Relaxed structures: P4/nmm CaHCl(001) on Fm-3m CaO(100)

4 cells of CaHCl(001) on 5 of CaO(100), with [010] along [01-3]; the film is strained by −0.5% and −0.5% in the plane and +0.9% along its normal. The learned potential PET-MAD placed the film on the substrate, for up to three pairs of terminations. DFT then relaxed up to 6 Å on each side of the interface, with the rest of the substrate held and the rest of the film rigid, and the same atoms of each slab alone.

The interface (64 Ca, 24 Cl, 24 H and 40 O atoms), relaxed in r2SCAN+rVV10:
152
Lattice="3.3892 6.7783 0 -6.7783 3.3892 0 0 0 51.84" pbc="T T F"
Ca -1.694 1.692 6.621
Ca -5.083 5.081 6.621
Ca -1.694 5.081 6.621
Ca 1.696 5.081 6.621
Ca -1.694 8.47 6.621
O -3.39 3.386 6.652
O -0.001 3.386 6.652
O -3.39 6.775 6.652
O -0.001 6.775 6.652
O 3.389 6.775 6.652
O -1.695 1.694 8.997
Ca -6.778 3.388 8.987
Ca -3.389 3.388 8.987
Ca 0.001 3.388 8.987
O -5.085 5.084 8.997
O -1.695 5.084 8.997
O 1.694 5.084 8.997
Ca -3.389 6.777 8.987
Ca 0.001 6.777 8.987
O -1.695 8.473 8.997
O 0 0 11.379
Ca -1.695 1.695 11.379
O -3.389 3.389 11.379
O 0 3.389 11.379
Ca -5.084 5.084 11.379
Ca -1.695 5.084 11.379
Ca 1.695 5.084 11.379
O -3.389 6.778 11.379
O 0 6.778 11.379
Ca -1.695 8.473 11.379
Ca 0 0 13.775
O -1.695 1.695 13.775
Ca -3.389 3.389 13.775
Ca 0 3.389 13.775
O -5.084 5.084 13.775
O -1.695 5.084 13.775
O 1.695 5.084 13.775
Ca -3.389 6.778 13.775
Ca 0 6.778 13.775
O -1.695 8.473 13.775
O 0 0 16.172
Ca -1.695 1.695 16.172
O -3.389 3.389 16.172
O 0 3.389 16.172
Ca -5.084 5.084 16.172
Ca -1.695 5.084 16.172
Ca 1.695 5.084 16.172
O -3.389 6.778 16.172
O 0 6.778 16.172
Ca -1.695 8.473 16.172
Ca 0 0 18.568
O -1.695 1.695 18.568
Ca -3.389 3.389 18.568
Ca 0 3.389 18.568
O -5.084 5.084 18.568
O -1.695 5.084 18.568
O 1.695 5.084 18.568
Ca -3.389 6.778 18.568
Ca 0 6.778 18.568
O -1.695 8.473 18.568
O -0.003 0.004 20.97
Ca -1.691 1.7 20.961
O -3.395 3.388 20.97
O 0.008 3.385 20.969
Ca -5.087 5.079 20.968
Ca -1.694 5.075 20.957
Ca 1.699 5.08 20.96
O -3.394 6.768 20.968
O 0.002 6.779 20.962
Ca -1.703 8.473 20.957
O -1.708 1.712 23.3
Ca -3.397 3.377 23.329
Ca 0.009 3.398 23.342
O -5.084 5.068 23.342
O -1.677 5.073 23.278
O 1.704 5.089 23.292
Ca -3.38 6.761 23.324
Ca -0.002 6.781 23.289
Ca 3.374 6.776 23.342
O -1.716 8.454 23.279
Cl -4.215 2.195 26.484
Cl 0.73 3.861 26.461
Cl -2.621 5.635 26.479
Cl 2.522 7.2 26.462
Ca -1.742 3.019 27.628
Ca -5.13 4.726 27.589
Ca -3.436 8.114 27.634
Ca -0.05 6.409 27.65
H -2.576 1.321 28.935
H -0.049 2.166 28.926
H -5.97 3.026 28.928
H -3.435 3.881 28.929
H -0.904 4.72 28.934
H 1.642 5.556 28.933
H -4.301 6.42 28.929
H -1.74 7.268 28.937
Ca -4.281 2.182 30.25
Ca -0.889 0.478 30.257
Ca 0.794 3.865 30.257
Ca -2.598 5.568 30.251
Cl -1.744 3.023 31.311
Cl -5.133 4.717 31.311
Cl -0.049 6.412 31.311
Cl -3.438 8.107 31.311
Cl -0.894 0.483 33.38
Cl -4.284 2.178 33.38
Cl 0.8 3.872 33.38
Cl -2.589 5.567 33.38
Ca -1.743 3.024 34.449
Ca -5.132 4.718 34.449
Ca -0.049 6.413 34.449
Ca -3.438 8.107 34.449
H -2.59 1.329 35.78
H -0.049 2.176 35.78
H -5.979 3.023 35.78
H -3.438 3.87 35.78
H -0.895 4.718 35.78
H 1.646 5.565 35.78
H -4.284 6.413 35.78
H -1.743 7.259 35.78
Ca -0.897 0.481 37.11
Ca -4.286 2.176 37.11
Ca 0.798 3.87 37.11
Ca -2.591 5.565 37.11
Cl -1.744 3.023 38.178
Cl -5.133 4.717 38.178
Cl -0.049 6.412 38.178
Cl -3.438 8.107 38.178
Cl -0.894 0.483 40.247
Cl -4.284 2.178 40.247
Cl 0.8 3.872 40.247
Cl -2.589 5.567 40.247
Ca -1.745 3.026 41.315
Ca -5.135 4.721 41.315
Ca -0.051 6.416 41.315
Ca -3.44 8.11 41.315
H -2.592 1.332 42.634
H -0.05 2.178 42.634
H -5.981 3.027 42.634
H -3.439 3.872 42.634
H -0.897 4.721 42.634
H 1.645 5.567 42.634
H -4.286 6.416 42.634
H -1.744 7.261 42.634
Ca -0.896 0.485 43.947
Ca -4.286 2.179 43.947
Ca 0.798 3.874 43.947
Ca -2.591 5.569 43.947
Cl -1.743 3.029 45.105
Cl -5.132 4.723 45.105
Cl -0.048 6.418 45.105
Cl -3.437 8.112 45.105

The strained slab of P4/nmm CaHCl(001) alone (24 Ca, 24 Cl and 24 H atoms), relaxed in r2SCAN+rVV10:
72
Lattice="3.3892 6.7783 0 -6.7783 3.3892 0 0 0 32" pbc="T T F"
Cl -0.898 0.461 6.678
Cl -4.291 2.159 6.674
Cl 0.791 3.855 6.674
Cl -2.599 5.55 6.674
Ca -1.748 3.007 7.834
Ca -5.136 4.701 7.833
Ca -0.055 6.395 7.835
Ca -3.443 8.091 7.832
H -2.595 1.311 9.146
H -0.054 2.156 9.145
H -5.986 3.004 9.145
H -3.443 3.853 9.147
H -0.901 4.7 9.146
H 1.641 5.546 9.144
H -4.291 6.393 9.145
H -1.748 7.24 9.145
Ca -0.901 0.462 10.464
Ca -4.29 2.157 10.464
Ca 0.794 3.851 10.463
Ca -2.596 5.547 10.465
Cl -1.748 3.002 11.532
Cl -5.137 4.697 11.532
Cl -0.053 6.391 11.532
Cl -3.442 8.086 11.532
Cl -0.898 0.462 13.601
Cl -4.288 2.157 13.601
Cl 0.796 3.851 13.601
Cl -2.593 5.546 13.601
Ca -1.747 3.003 14.671
Ca -5.136 4.698 14.671
Ca -0.052 6.392 14.671
Ca -3.442 8.087 14.671
H -2.594 1.308 16.001
H -0.052 2.155 16.002
H -5.983 3.003 16.001
H -3.442 3.849 16.002
H -0.899 4.697 16.001
H 1.642 5.544 16.002
H -4.288 6.392 16.001
H -1.747 7.239 16.002
Ca -0.901 0.461 17.331
Ca -4.29 2.155 17.331
Ca 0.794 3.85 17.331
Ca -2.595 5.544 17.331
Cl -1.748 3.002 18.399
Cl -5.137 4.697 18.399
Cl -0.053 6.391 18.399
Cl -3.442 8.086 18.399
Cl -0.898 0.462 20.469
Cl -4.288 2.157 20.469
Cl 0.796 3.851 20.469
Cl -2.593 5.546 20.469
Ca -1.749 3.006 21.537
Ca -5.138 4.7 21.537
Ca -0.055 6.395 21.537
Ca -3.444 8.09 21.537
H -2.596 1.312 22.856
H -0.054 2.157 22.855
H -5.985 3.006 22.856
H -3.443 3.851 22.855
H -0.901 4.701 22.856
H 1.641 5.546 22.855
H -4.29 6.395 22.856
H -1.748 7.241 22.855
Ca -0.9 0.464 24.169
Ca -4.29 2.159 24.169
Ca 0.794 3.853 24.169
Ca -2.595 5.548 24.169
Cl -1.747 3.008 25.326
Cl -5.136 4.702 25.326
Cl -0.052 6.397 25.326
Cl -3.442 8.092 25.326
